Relaxed point defects in TeSe3O (P1)

Each is one defect in a periodic cell, named by the atoms that it adds and removes. Nearby atoms may have rearranged, and its site needn't be the most stable one. Unless it was free, the lattice is the bulk crystal's, which may come from another functional.

One interstitial O atom (O11Se30Te10, charge +1, atomic moments summing to 0.7 μB), loosely relaxed in r2SCAN+rVV10:
51
Lattice="9.1603 -6.2451 -0.0808 5.6068 2.0391 -9.6838 6.6894 4.0625 9.5556" pbc="T T T"
Se 11.92 -2.268 -9.049
Se 9.027 1.308 -7.385
Se 14.3 -1.55 -6.452
Se 10.151 -1.488 -6.385
Se 15.079 -3.751 -6.013
Se 10.838 -3.718 -5.876
Se 12.848 -0.952 -4.657
Se 8.698 -0.978 -4.565
Se 14.373 -0.175 -3.035
Se 5.904 -0.072 -2.859
Se 10.141 -0.108 -2.92
Te 14.704 -2.611 -1.648
Te 9.81 3.497 -1.569
Te 10.387 -2.573 -1.509
O 16.545 -2.245 -1.499
Te 6.131 -2.549 -1.442
O 11.641 3.867 -1.392
O 12.231 -2.276 -1.233
O 7.984 -2.237 -1.162
O 18.673 -1.258 -0.406
Te 17.1 -0.049 -0.414
Te 12.838 -0.154 -0.326
Te 8.515 -0.108 -0.192
O 14.381 -1.377 -0.147
Te 4.311 -0.026 -0.124
O 13.76 4.782 -0.074
O 5.839 -1.273 0.04
O 10.09 -1.31 -0.021
Se 10.615 -4.387 0.542
Se 14.383 1.739 0.469
Se 10.058 1.842 0.524
Se 5.841 1.89 0.545
Se 11.972 -0.789 2.115
Se 11.336 5.329 2.129
Se 16.355 -0.902 2.158
Se 7.67 -0.743 2.255
Se 13.029 -3.577 3.203
Se 12.621 2.557 3.223
Se 8.318 2.589 3.289
Se 13.377 0.329 3.579
Se 9.069 0.373 3.721
Se 4.662 0.506 3.819
Se 11.314 -3.064 4.794
Se 11.181 3.102 5.025
Se 6.942 3.151 5.103
Se 13.078 -2.349 6.24
Se 8.385 3.998 6.747
O 12.27 -1.324 7.407
Te 8.585 1.545 8.109
O 10.413 1.835 8.464
Te 6.64 4.012 9.411

Te in place of one Se atom (O10Se29Te11, charge +2), loosely relaxed in r2SCAN+rVV10:
50
Lattice="9.1603 -6.2451 -0.0808 5.6068 2.0391 -9.6838 6.6894 4.0625 9.5556" pbc="T T T"
Se 11.922 -2.284 -9.024
Se 4.812 1.33 -7.472
Se 8.814 1.393 -7.323
Se 10.078 -1.378 -6.219
Se 6.299 2.511 -6.208
Se 10.911 -3.583 -5.913
Se 13.517 -1.547 -4.856
Se 8.573 -0.859 -4.477
Se 14.586 -0.309 -3.193
Se 5.81 -0.014 -2.757
Se 10.062 -0.003 -2.842
Te 10.465 -2.552 -1.603
Te 14.753 -2.642 -1.597
Te 9.751 3.68 -1.546
Te 6.121 -2.559 -1.394
O 12.301 -2.238 -1.441
O 16.595 -2.359 -1.333
O 11.628 4.038 -1.244
O 7.954 -2.241 -1.149
Te 8.631 -0.085 -0.257
Te 12.879 -0.093 -0.254
O 14.427 -1.347 -0.157
Te 17.091 -0.095 -0.221
Te 4.263 -0.033 -0.223
O 18.641 -1.345 -0.11
O 13.754 4.828 -0.125
O 10.115 -1.396 -0.025
O 5.722 -1.337 0.101
Se 10.788 -4.431 0.298
Se 10.154 1.814 0.489
Se 14.415 1.795 0.481
Se 5.816 1.814 0.571
Se 12.046 -0.764 2.195
Se 16.303 -0.803 2.216
Se 7.765 -0.751 2.34
Te 9.198 -3.17 2.616
Se 13.288 -3.552 3.179
Se 12.523 2.647 3.33
Se 8.317 2.658 3.326
Se 13.329 0.451 3.678
Se 4.656 0.435 3.79
Se 9.078 0.481 3.845
Se 11.76 -3 4.92
Se 6.754 3.257 5.009
Se 11.061 3.252 5.075
Se 13.121 -2.199 6.657
Se 8.195 4.041 6.736
Te 8.525 1.536 8.09
O 10.35 1.866 8.317
Te 6.598 3.975 9.213

Te in place of one Se atom (O10Se29Te11, charge -2), loosely relaxed in r2SCAN+rVV10:
50
Lattice="9.1603 -6.2451 -0.0808 5.6068 2.0391 -9.6838 6.6894 4.0625 9.5556" pbc="T T T"
Se 12.062 -2.36 -9.112
Se 5.06 1.305 -7.377
Se 8.945 1.365 -7.442
Se 10.299 -1.459 -6.393
Se 14.475 -1.742 -6.075
Se 11.1 -3.686 -6.04
Se 8.763 -0.905 -4.678
Se 12.959 -0.657 -4.643
Te 5.883 2.52 -4.42
Se 5.853 -0.309 -2.976
Se 10.07 0.005 -2.951
Se 14.492 -0.003 -2.972
Te 14.712 -2.489 -1.788
Te 10.418 -2.509 -1.584
Te 9.821 3.641 -1.645
Te 6.1 -2.684 -1.548
O 16.551 -2.168 -1.392
O 11.662 3.819 -1.355
O 7.937 -2.339 -1.349
O 12.241 -2.146 -1.336
Te 17.131 -0.149 -0.331
O 18.662 -1.384 -0.218
Te 4.286 -0.085 -0.208
Te 8.44 -0.097 -0.215
Te 12.908 -0.053 -0.184
O 13.878 4.838 -0.198
O 5.76 -1.424 -0.063
O 10.026 -1.316 -0.086
O 14.443 -1.204 -0.059
Te 12.256 6.021 -0.105
Se 10.759 -4.326 0.4
Se 5.888 1.718 0.456
Se 9.931 1.84 0.454
Se 14.375 1.898 0.51
Se 16.332 -0.763 2.126
Se 7.738 -0.907 2.231
Se 12.003 -0.798 2.187
Se 12.564 2.62 3.134
Se 13.2 -3.539 3.16
Se 8.216 2.615 3.159
Se 9.042 0.441 3.615
Se 13.342 0.409 3.663
Se 4.731 0.471 3.689
Se 11.787 -2.868 4.926
Se 11.039 3.082 4.885
Se 6.785 3.215 4.969
Se 13.242 -2.141 6.625
Se 8.286 3.936 6.612
Te 8.499 1.535 8.008
O 10.356 1.729 8.172

Te in place of one Se atom (O10Se29Te11, charge -4), loosely relaxed in r2SCAN+rVV10:
50
Lattice="9.1603 -6.2451 -0.0808 5.6068 2.0391 -9.6838 6.6894 4.0625 9.5556" pbc="T T T"
Se 11.866 -2.369 -9.031
Se 4.939 1.239 -7.38
Se 8.92 1.367 -7.226
Se 10.206 -1.49 -6.341
Se 14.612 -1.544 -6.156
Se 10.952 -3.729 -5.982
Te 6.301 2.496 -4.847
Se 8.701 -0.99 -4.58
Se 13.127 -0.639 -4.567
Se 5.877 -0.339 -2.953
Se 10.042 -0.082 -2.872
Se 14.42 0.498 -2.947
Te 15.163 -3.109 -2.353
O 16.775 -2.17 -1.688
Te 14.103 3.513 -1.641
Te 9.723 3.714 -1.641
Te 6.027 -2.676 -1.503
Te 10.384 -2.63 -1.423
O 12.236 -2.275 -1.257
O 7.88 -2.382 -1.243
O 11.604 3.972 -1.097
Te 13.102 -0.407 -0.465
Te 16.972 -0.138 -0.301
O 18.559 -1.353 -0.182
Te 8.408 -0.126 -0.177
O 13.872 4.835 -0.174
O 14.61 -1.394 -0.068
Te 12.162 5.856 -0.148
O 5.7 -1.431 -0.005
O 9.991 -1.351 -0.001
Te 4.28 -0.004 -0.007
Se 9.885 1.837 0.415
Se 14.405 1.832 0.39
Se 10.708 -4.397 0.52
Se 5.801 1.721 0.727
Se 11.944 -0.796 2.044
Se 16.179 -0.765 2.143
Se 7.76 -0.848 2.337
Se 12.584 2.608 3.08
Se 13.101 -3.442 3.21
Se 8.213 2.703 3.177
Se 13.227 0.358 3.622
Se 9.072 0.534 3.655
Se 4.679 0.563 3.845
Se 11.1 3.084 4.878
Se 11.798 -2.688 5.046
Se 6.779 3.316 5
Se 13.35 -2.056 6.682
Se 8.257 4.062 6.652
O 10.34 1.705 8.011

Te in place of one Se atom (O10Se29Te11, charge +1, atomic moments summing to 0.7 μB), loosely relaxed in r2SCAN+rVV10:
50
Lattice="9.1603 -6.2451 -0.0808 5.6068 2.0391 -9.6838 6.6894 4.0625 9.5556" pbc="T T T"
Se 11.972 -2.283 -9.093
Se 8.977 1.376 -7.382
Se 10.14 -1.404 -6.335
Se 6.067 2.42 -5.998
Se 10.967 -3.595 -5.932
Se 13.144 -1.025 -4.663
Se 8.653 -0.878 -4.567
Se 14.56 -0.172 -3.008
Se 5.873 -0.065 -2.851
Se 10.131 -0.07 -2.911
Te 10.447 -2.555 -1.591
Te 14.761 -2.607 -1.619
Te 9.79 3.663 -1.564
Te 6.137 -2.522 -1.492
O 16.608 -2.375 -1.358
O 12.289 -2.253 -1.371
O 11.654 3.995 -1.272
O 7.975 -2.24 -1.214
Te 12.897 -0.116 -0.273
Te 8.615 -0.077 -0.234
Te 17.135 -0.095 -0.238
Te 4.281 -0.03 -0.166
O 14.424 -1.379 -0.115
O 18.66 -1.372 -0.121
O 13.793 4.797 -0.12
O 10.118 -1.368 -0.043
O 5.778 -1.325 0.033
Se 10.742 -4.433 0.401
Se 10.141 1.832 0.487
Se 14.414 1.791 0.478
Se 5.83 1.837 0.55
Se 11.408 5.345 2.08
Se 12.016 -0.77 2.159
Se 16.326 -0.787 2.195
Se 7.744 -0.708 2.281
Te 9.021 -3.393 2.914
Se 13.213 -3.539 3.198
Se 12.562 2.623 3.265
Se 8.295 2.681 3.299
Se 13.319 0.412 3.661
Se 4.745 0.486 3.758
Se 9.07 0.491 3.766
Se 11.708 -2.992 4.958
Se 11.1 3.199 5.034
Se 6.781 3.258 5.03
Se 13.123 -2.181 6.673
Se 8.243 4.015 6.735
Te 8.547 1.503 8.081
O 10.375 1.82 8.296
Te 6.639 3.962 9.266

Te in place of one Se atom (O10Se29Te11, charge -1, atomic moments summing to 0.6 μB), loosely relaxed in r2SCAN+rVV10:
50
Lattice="9.1603 -6.2451 -0.0808 5.6068 2.0391 -9.6838 6.6894 4.0625 9.5556" pbc="T T T"
Se 12.031 -2.359 -9.1
Se 8.97 1.371 -7.402
Se 4.982 1.342 -7.218
Se 10.183 -1.449 -6.399
Se 14.51 -1.476 -6.305
Se 10.965 -3.662 -6.007
Te 6.14 2.617 -5.074
Se 12.919 -0.738 -4.705
Se 8.699 -0.899 -4.636
Se 14.397 -0.059 -2.998
Se 5.849 -0.217 -2.92
Se 10.135 -0.104 -2.948
Te 14.691 -2.539 -1.752
Te 10.404 -2.602 -1.565
Te 9.853 3.617 -1.617
Te 6.106 -2.609 -1.526
O 16.53 -2.263 -1.463
O 7.947 -2.313 -1.287
O 12.24 -2.287 -1.327
O 11.692 3.839 -1.324
Te 17.158 -0.15 -0.315
Te 8.53 -0.102 -0.253
O 18.647 -1.445 -0.17
O 14.397 -1.345 -0.158
Te 4.28 -0.065 -0.164
Te 12.864 -0.11 -0.25
O 10.064 -1.359 -0.077
O 13.841 4.809 -0.133
Te 12.251 6.018 -0.119
O 5.777 -1.374 -0.021
Se 14.377 1.795 0.443
Se 10.661 -4.353 0.511
Se 5.819 1.816 0.468
Se 10.059 1.798 0.455
Se 16.3 -0.816 2.114
Se 7.678 -0.778 2.174
Se 12.013 -0.794 2.164
Se 13.207 -3.52 3.217
Se 8.291 2.624 3.197
Se 12.568 2.651 3.165
Se 9.032 0.419 3.634
Se 13.337 0.417 3.638
Se 4.746 0.494 3.733
Se 11.062 3.119 4.939
Se 11.794 -2.858 5.001
Se 6.843 3.229 4.986
Se 13.284 -2.152 6.679
Se 8.307 3.985 6.658
Te 8.517 1.567 8.024
O 10.367 1.785 8.271

Te in place of one Se atom (O10Se29Te11, charge -3, atomic moments summing to 0.6 μB), loosely relaxed in r2SCAN+rVV10:
50
Lattice="9.1603 -6.2451 -0.0808 5.6068 2.0391 -9.6838 6.6894 4.0625 9.5556" pbc="T T T"
Se 11.905 -2.387 -9.113
Se 5 1.279 -7.38
Se 8.936 1.362 -7.311
Se 10.246 -1.504 -6.371
Se 10.961 -3.76 -6.062
Se 14.614 -1.632 -6.108
Se 13.07 -0.596 -4.654
Se 8.724 -0.978 -4.63
Te 6.066 2.475 -4.604
Se 14.466 0.357 -3.011
Se 5.892 -0.268 -2.949
Se 10.061 -0.069 -2.925
Te 14.887 -2.732 -2.152
O 16.657 -2.233 -1.564
Te 9.803 3.67 -1.63
Te 6.071 -2.677 -1.514
Te 10.381 -2.553 -1.499
O 7.914 -2.381 -1.268
O 12.225 -2.205 -1.304
O 11.644 3.91 -1.21
Te 13.014 -0.252 -0.392
Te 17.004 -0.189 -0.373
O 18.587 -1.381 -0.206
O 13.893 4.835 -0.189
O 14.526 -1.334 -0.145
Te 8.415 -0.094 -0.137
Te 4.305 -0.032 -0.079
Te 12.237 5.949 -0.119
O 5.74 -1.425 -0.022
O 10.014 -1.319 -0.035
Se 14.417 1.84 0.398
Se 9.912 1.851 0.449
Se 10.728 -4.369 0.464
Se 5.876 1.713 0.608
Se 11.967 -0.774 2.056
Se 16.19 -0.799 2.065
Se 7.806 -0.887 2.345
Se 12.599 2.618 3.097
Se 13.145 -3.49 3.197
Se 8.216 2.692 3.182
Se 13.278 0.372 3.604
Se 9.087 0.535 3.668
Se 4.692 0.522 3.8
Se 11.123 3.114 4.887
Se 11.793 -2.748 4.997
Se 6.772 3.289 4.997
Se 8.28 4.023 6.628
Se 13.29 -2.074 6.676
Te 8.516 1.51 8.009
O 10.364 1.733 8.069

Te in place of one O atom (O9Se30Te11, charge +2), loosely relaxed in r2SCAN+rVV10:
50
Lattice="9.1603 -6.2451 -0.0808 5.6068 2.0391 -9.6838 6.6894 4.0625 9.5556" pbc="T T T"
Te 14.752 -4.18 -9.686
Se 12.088 -2.256 -9.116
Se 8.905 1.335 -7.581
Se 4.634 1.314 -7.246
Se 10.184 -1.303 -6.5
Se 14.608 -1.6 -6.355
Se 10.921 -3.5 -6.004
Se 5.963 2.419 -5.679
Se 13.043 -0.793 -4.762
Se 8.738 -0.765 -4.705
Se 10.261 -0.194 -3.014
Se 14.437 -0.054 -3.035
Se 5.848 -0.193 -2.935
Te 10.68 -2.695 -2.398
O 12.548 -2.826 -2.225
O 8.051 -2.671 -1.917
Te 14.709 -2.437 -1.782
Te 6.251 -2.798 -1.693
Te 9.8 3.786 -1.546
O 16.532 -2.008 -1.25
O 11.651 4.037 -1.206
Te 4.349 -0.303 -0.464
Te 17.101 -0.053 -0.283
O 5.918 -1.439 -0.179
O 14.113 -1.555 -0.135
O 18.675 -1.262 -0.117
Te 12.764 -0.08 -0.016
O 13.777 4.812 -0.027
Te 8.058 0.331 0.084
Te 10.107 -2.301 0.294
Se 5.916 1.778 0.487
Se 14.339 1.807 0.467
Se 9.934 1.896 0.591
Se 11.054 -4.658 0.96
Se 16.267 -0.716 2.155
Se 12.167 -0.752 2.44
Se 7.784 -0.787 2.57
Se 12.534 2.731 3.247
Se 13.301 -3.575 3.254
Se 8.192 2.747 3.336
Se 4.608 0.398 3.704
Se 13.434 0.622 3.84
Se 9.095 0.614 3.86
Se 11.74 -2.935 4.969
Se 10.972 3.271 4.956
Se 6.728 3.365 5.095
Se 13.167 -2.13 6.656
Se 8.234 4.063 6.791
Te 8.394 1.647 8.074
O 10.282 1.893 8.372

Te in place of one O atom (O9Se30Te11, charge -2), loosely relaxed in r2SCAN+rVV10:
50
Lattice="9.1603 -6.2451 -0.0808 5.6068 2.0391 -9.6838 6.6894 4.0625 9.5556" pbc="T T T"
Se 12.071 -2.286 -9.314
Se 9.145 1.168 -7.477
Se 10.348 -1.484 -6.503
Se 14.469 -1.828 -6.162
Se 6.21 2.226 -6.057
Se 10.985 -3.728 -6.032
Se 8.925 -0.835 -4.722
Se 13.091 -1.676 -4.264
Se 10.313 -0.08 -3.002
Se 5.927 0.008 -2.994
Se 14.355 -0.237 -2.892
O 7.975 -2.587 -2.043
O 11.771 3.963 -1.913
Te 6.161 -2.532 -1.783
Te 9.949 3.604 -1.765
Te 10.339 -2.401 -1.645
Te 14.699 -2.676 -1.409
O 16.558 -2.423 -1.148
O 12.235 -2.166 -1.088
Te 17.213 -0.187 -0.456
O 18.794 -1.39 -0.326
Te 4.245 -0.197 -0.294
Te 12.792 -0.203 -0.28
O 5.929 -1.258 -0.231
O 13.682 4.762 -0.213
O 14.385 -1.38 0.029
Te 8.321 0.853 0.183
Se 14.453 1.753 0.271
Se 10.586 2.047 0.271
Se 10.758 -4.476 0.462
Se 5.35 1.929 0.74
Te 9.116 -1.645 0.985
Se 16.345 -0.801 1.997
Se 11.44 5.283 2.026
Se 11.922 -0.604 2.28
Se 12.862 -3.51 3.166
Se 8.288 2.666 3.22
Se 12.768 2.666 3.167
Se 7.781 -0.987 3.338
Se 4.708 0.576 3.602
Se 13.46 0.472 3.724
Se 9.131 0.677 4.213
Se 11.201 3.289 4.852
Se 6.823 3.428 4.925
Se 11.47 -2.987 5.03
Se 13.074 -2.15 6.554
Se 8.324 4.07 6.599
Te 8.474 1.586 7.934
O 10.328 1.916 8.336
Te 15.829 -2.095 9.251

Te in place of one O atom (O9Se30Te11, charge -1, atomic moments summing to 0.7 μB), loosely relaxed in r2SCAN+rVV10:
50
Lattice="9.1603 -6.2451 -0.0808 5.6068 2.0391 -9.6838 6.6894 4.0625 9.5556" pbc="T T T"
Se 12.098 -2.28 -9.254
Se 9.126 1.197 -7.47
Se 4.754 1.306 -7.451
Se 10.353 -1.483 -6.438
Se 14.441 -1.638 -6.208
Se 6.136 2.405 -5.954
Se 11.001 -3.713 -5.945
Se 8.86 -0.831 -4.708
Se 12.981 -1.115 -4.406
Se 5.954 -0.069 -2.977
Se 10.233 -0.106 -2.949
Se 14.438 -0.117 -2.854
O 8.005 -2.678 -2.077
Te 6.198 -2.601 -1.769
Te 10.466 -2.525 -1.807
Te 9.874 3.608 -1.699
O 11.72 3.856 -1.748
Te 14.7 -2.626 -1.472
O 16.551 -2.373 -1.152
O 12.292 -2.168 -1.226
Te 17.222 -0.156 -0.367
O 18.784 -1.376 -0.262
Te 4.302 -0.213 -0.289
O 5.988 -1.298 -0.214
Te 12.801 -0.163 -0.233
O 13.687 4.707 -0.148
O 14.371 -1.37 0.005
Te 8.256 0.585 0.056
Se 10.897 -4.561 0.356
Se 14.417 1.749 0.4
Se 10.347 1.959 0.378
Te 9.383 -1.874 0.737
Se 5.392 1.954 0.689
Se 16.356 -0.793 2.085
Se 11.945 -0.631 2.287
Se 7.716 -0.807 2.88
Se 12.888 -3.505 3.169
Se 8.304 2.726 3.248
Se 12.731 2.679 3.16
Se 4.678 0.578 3.642
Se 13.43 0.487 3.73
Se 9.082 0.632 4.063
Se 11.191 3.285 4.874
Se 11.507 -2.947 5.03
Se 6.788 3.345 4.953
Se 13.088 -2.171 6.604
Se 8.282 3.986 6.642
Te 8.488 1.519 8.013
O 10.336 1.852 8.377
Te 15.849 -2.157 9.288

Se in place of one Te atom (O10Se31Te9, charge +2), loosely relaxed in r2SCAN+rVV10:
50
Lattice="9.1603 -6.2451 -0.0808 5.6068 2.0391 -9.6838 6.6894 4.0625 9.5556" pbc="T T T"
Se 11.964 -2.238 -9.157
Se 9.296 1.316 -7.551
Se 4.706 1.338 -7.346
Se 10.105 -1.507 -6.233
Se 14.245 -1.52 -6.154
Se 10.87 -3.717 -5.88
Se 6.033 2.542 -5.876
Se 8.601 -0.833 -4.564
Se 12.732 -1.026 -4.446
Se 5.787 -0.027 -2.969
Se 14.159 0.116 -2.889
Se 10.049 0.037 -2.816
O 16.492 -2.482 -1.697
Te 6.121 -2.491 -1.611
Te 9.912 3.675 -1.567
Se 14.883 -2.807 -1.411
Te 10.383 -2.656 -1.361
O 7.956 -2.235 -1.403
O 12.223 -2.27 -1.154
O 11.743 3.976 -1.213
Te 13 -0.284 -0.58
Te 8.613 0.015 -0.451
Te 4.221 -0.066 -0.404
Te 17.114 -0.03 -0.271
O 18.62 -1.401 -0.162
O 14.512 -1.529 -0.123
O 5.807 -1.225 -0.136
O 13.808 4.912 -0.07
O 9.948 -1.364 0.053
Se 14.542 1.715 0.282
Se 5.914 1.841 0.453
Se 10.16 1.751 0.477
Se 10.593 -4.331 0.668
Se 16.272 -0.8 2.137
Se 7.539 -0.788 2.337
Se 12.057 -0.879 2.394
Se 13.192 -2.892 2.86
Se 5.479 0.216 3.218
Se 8.348 2.625 3.207
Se 12.605 2.585 3.227
Se 8.923 0.394 3.811
Se 13.317 0.47 3.922
Se 12.068 -3.492 4.817
Se 11.011 3.261 4.888
Se 6.881 3.277 4.974
Se 13.177 -2.33 6.543
Se 8.27 4.1 6.667
Te 8.486 1.657 8.091
O 10.352 2.044 8.366
Te 15.773 -2.179 9.391

Se in place of one Te atom (O10Se31Te9, charge -2), loosely relaxed in r2SCAN+rVV10:
50
Lattice="9.1603 -6.2451 -0.0808 5.6068 2.0391 -9.6838 6.6894 4.0625 9.5556" pbc="T T T"
Se 11.997 -2.311 -9.087
Se 6.009 1.908 -9.072
Se 9.025 1.44 -7.33
Se 10.027 -1.379 -6.367
Se 14.406 -1.62 -6.345
Se 10.829 -3.579 -5.945
Se 14.829 -3.84 -5.664
Se 12.936 -0.789 -4.68
Se 8.524 -0.737 -4.63
Se 14.45 -0.096 -3.019
Se 10.004 0.105 -2.987
Se 5.815 -0.129 -2.854
Te 10.452 -2.611 -1.655
Te 14.714 -2.58 -1.697
O 12.287 -2.236 -1.611
Te 9.972 3.554 -1.612
O 11.824 3.602 -1.559
Te 6.051 -2.555 -1.457
O 16.552 -2.315 -1.439
O 7.914 -2.2 -1.189
Te 8.541 -0.141 -0.379
Te 17.283 -0.187 -0.33
Te 12.884 -0.072 -0.302
O 14.358 -1.406 -0.163
O 10.124 -1.316 -0.198
Te 4.226 -0.061 -0.139
O 9.616 4.773 -0.083
O 5.755 -1.323 0.05
O 13.923 4.653 -0.001
Se 10.759 -4.241 0.347
Se 14.427 1.739 0.41
Se 10.106 1.775 0.422
Se 5.787 1.843 0.474
Se 7.757 -0.802 2.126
Se 16.322 -0.811 2.11
Se 12.062 -0.753 2.157
Se 11.017 5.298 2.435
Se 13.245 -3.478 3.219
Se 8.359 2.625 3.233
Se 12.386 2.687 3.214
Se 9.081 0.394 3.615
Se 13.35 0.504 3.616
Se 4.853 0.555 3.747
Se 11.82 -2.919 5.018
Se 6.906 3.224 5.025
Se 10.997 3.11 5.091
Se 13.294 -2.158 6.686
Se 8.28 4.016 6.748
Te 8.513 1.587 8.006
O 10.401 1.86 8.311

Se in place of one Te atom (O10Se31Te9, charge -1, atomic moments summing to 0.7 μB), loosely relaxed in r2SCAN+rVV10:
50
Lattice="9.1603 -6.2451 -0.0808 5.6068 2.0391 -9.6838 6.6894 4.0625 9.5556" pbc="T T T"
Se 12.079 -2.333 -9.093
Se 8.913 1.361 -7.436
Se 4.645 1.201 -6.958
Se 14.43 -1.531 -6.359
Se 10.097 -1.399 -6.395
Se 10.943 -3.58 -5.977
Se 5.978 2.532 -5.638
Se 8.634 -0.844 -4.61
Se 12.978 -0.809 -4.634
Se 10.126 -0.053 -2.964
Se 14.468 -0.07 -2.97
Se 5.804 -0.15 -2.841
Te 10.448 -2.601 -1.659
Te 9.891 3.57 -1.674
O 11.747 3.625 -1.702
Te 14.711 -2.541 -1.598
O 12.287 -2.343 -1.459
Te 6.111 -2.586 -1.437
O 7.949 -2.253 -1.265
O 16.557 -2.252 -1.291
Te 17.274 -0.2 -0.329
Te 8.601 -0.112 -0.275
O 18.811 -1.443 -0.213
Te 4.22 -0.098 -0.206
Te 12.856 -0.033 -0.214
O 10.127 -1.379 -0.133
O 14.362 -1.346 -0.088
O 13.628 4.856 -0.065
Se 9.235 -6.156 -0.006
O 5.765 -1.333 0.044
Se 10.625 -4.351 0.419
Se 10.145 1.785 0.445
Se 5.812 1.823 0.495
Se 14.343 1.849 0.462
Se 16.377 -0.801 2.111
Se 7.736 -0.774 2.17
Se 12.05 -0.792 2.205
Se 13.191 -3.564 3.176
Se 8.367 2.638 3.189
Se 12.519 2.646 3.274
Se 9.052 0.418 3.66
Se 13.386 0.412 3.665
Se 4.708 0.455 3.71
Se 11.73 -2.957 4.957
Se 6.91 3.238 4.966
Se 11.023 3.082 5.08
Se 13.24 -2.237 6.618
Se 8.32 4.055 6.657
Te 8.426 1.683 8.026
O 10.278 1.952 8.484

Se in place of one O atom (O9Se31Te10, charge +2), loosely relaxed in r2SCAN+rVV10:
50
Lattice="9.1603 -6.2451 -0.0808 5.6068 2.0391 -9.6838 6.6894 4.0625 9.5556" pbc="T T T"
Se 12.021 -2.287 -9.115
Se 8.9 1.257 -7.406
Se 4.789 1.38 -7.3
Se 14.469 -1.394 -6.512
Se 10.109 -1.414 -6.39
Se 15.227 -3.563 -5.948
Se 11.022 -3.523 -5.841
Se 12.941 -0.826 -4.788
Se 8.62 -0.847 -4.619
Se 10.196 -0.163 -2.998
Se 14.379 -0.24 -3.03
Se 5.925 -0.041 -2.847
Te 10.251 -2.567 -1.684
Te 14.144 -2.575 -1.706
O 12.197 -2.409 -1.69
Te 9.983 3.672 -1.7
Te 6.211 -2.459 -1.574
O 11.817 3.88 -1.609
O 8.05 -2.245 -1.254
O 14.279 -1.363 -0.207
Te 4.166 -0.261 -0.2
Te 8.792 0.04 -0.193
Se 7.279 2.677 -0.165
Te 9.177 -6.184 -0.104
O 10.242 -1.388 -0.124
Te 17.216 -0.148 -0.109
Te 12.784 0.069 -0.116
O 9.57 4.734 -0.092
O 13.78 4.79 -0.09
O 5.865 -1.266 -0.026
Se 10.676 -4.316 0.511
Se 10.454 1.824 0.5
Se 14.455 1.798 0.487
Se 5.23 2.039 0.757
Se 7.731 -0.592 2.151
Se 16.498 -0.855 2.314
Se 12.085 -0.816 2.285
Se 13.141 -3.617 3.327
Se 12.656 2.632 3.279
Se 8.515 2.652 3.306
Se 9.099 0.411 3.747
Se 13.427 0.431 3.699
Se 4.656 0.367 3.763
Se 11.6 -2.999 5.028
Se 6.982 3.247 4.996
Se 11.151 3.238 5.019
Se 13.134 -2.262 6.65
Se 8.376 4.02 6.718
Te 8.515 1.612 8.028
O 10.388 1.886 8.465

Se in place of one O atom (O9Se31Te10, charge -2), loosely relaxed in r2SCAN+rVV10:
50
Lattice="9.1603 -6.2451 -0.0808 5.6068 2.0391 -9.6838 6.6894 4.0625 9.5556" pbc="T T T"
Se 11.912 -2.177 -9.14
Se 4.557 1.439 -7.299
Se 8.951 1.384 -7.263
Se 14.478 -1.419 -6.489
Se 9.988 -1.423 -6.384
Se 10.689 -3.636 -5.882
Se 15.1 -3.645 -5.904
Se 12.962 -0.839 -4.759
Se 8.458 -0.727 -4.662
Se 10.05 -0.213 -2.971
Se 14.399 -0.248 -3.021
Se 5.765 0.068 -2.867
Te 10.886 2.355 -2.233
Te 14.501 -2.721 -1.694
Se 7.813 3.364 -1.689
Te 5.88 -2.432 -1.373
O 12.117 -2.422 -1.44
Te 10.341 -2.935 -1.297
O 11.992 3.919 -1.274
O 7.814 -2.073 -1.139
Te 17.477 -0.332 -0.544
Te 8.491 -0.242 -0.407
Te 11.936 5.705 -0.276
O 14.404 -1.391 -0.221
Te 12.814 -0.123 -0.235
O 10.028 -1.414 -0.072
O 19.067 -1.282 -0.11
Te 4.13 0.082 0.011
O 13.818 4.881 -0.017
O 5.765 -1.088 0.064
Se 10.403 1.651 0.22
Se 14.358 1.751 0.438
Se 10.631 -4.42 0.688
Se 5.589 1.986 0.69
Se 16.278 -0.788 2.01
Se 7.739 -0.657 2.149
Se 12.142 -0.854 2.273
Se 12.462 2.714 3.21
Se 8.248 2.772 3.244
Se 13.205 -3.465 3.368
Se 9.151 0.569 3.527
Se 13.369 0.562 3.642
Se 4.755 0.518 3.853
Se 10.998 3.296 5.031
Se 11.729 -2.696 5.073
Se 6.895 3.297 5.124
Se 13.092 -1.601 6.674
Se 8.379 4.081 6.768
Te 8.538 1.597 8.175
O 10.414 1.892 8.625

Se in place of one O atom (O9Se31Te10, charge +1, atomic moments summing to 0.7 μB), loosely relaxed in r2SCAN+rVV10:
50
Lattice="9.1603 -6.2451 -0.0808 5.6068 2.0391 -9.6838 6.6894 4.0625 9.5556" pbc="T T T"
Se 12.037 -2.318 -9.129
Se 8.913 1.259 -7.337
Se 4.795 1.384 -7.295
Se 14.447 -1.387 -6.47
Se 10.116 -1.44 -6.38
Se 10.995 -3.577 -5.869
Se 15.218 -3.562 -5.924
Se 12.938 -0.837 -4.727
Se 8.612 -0.858 -4.617
Se 14.42 -0.323 -2.991
Se 10.134 -0.174 -2.944
Se 5.888 -0.04 -2.848
Te 14.133 -2.72 -1.681
Te 10.071 3.59 -1.678
Te 10.215 -2.592 -1.61
O 12.105 -2.349 -1.559
Te 6.112 -2.436 -1.492
O 11.929 3.883 -1.509
O 7.96 -2.149 -1.171
Se 7.444 2.964 -0.85
O 14.244 -1.442 -0.189
Te 17.311 -0.274 -0.189
Te 8.684 -0.004 -0.199
Te 12.825 -0.002 -0.166
Te 9.189 -6.193 -0.096
O 10.13 -1.363 -0.069
Te 4.134 -0.17 -0.096
O 9.804 4.823 -0.111
O 13.835 4.829 -0.068
O 5.819 -1.226 0.035
Se 10.376 1.799 0.483
Se 14.471 1.751 0.452
Se 10.683 -4.303 0.565
Se 5.416 1.961 0.725
Se 16.456 -0.856 2.244
Se 7.699 -0.632 2.196
Se 12.046 -0.794 2.257
Se 13.119 -3.595 3.231
Se 12.66 2.633 3.254
Se 8.423 2.667 3.278
Se 9.07 0.436 3.746
Se 13.405 0.423 3.681
Se 4.686 0.433 3.771
Se 11.656 -2.977 5.014
Se 11.154 3.228 5.002
Se 6.927 3.257 5.013
Se 13.165 -2.268 6.656
Se 8.371 4.032 6.699
Te 8.529 1.622 8.051
O 10.403 1.923 8.506
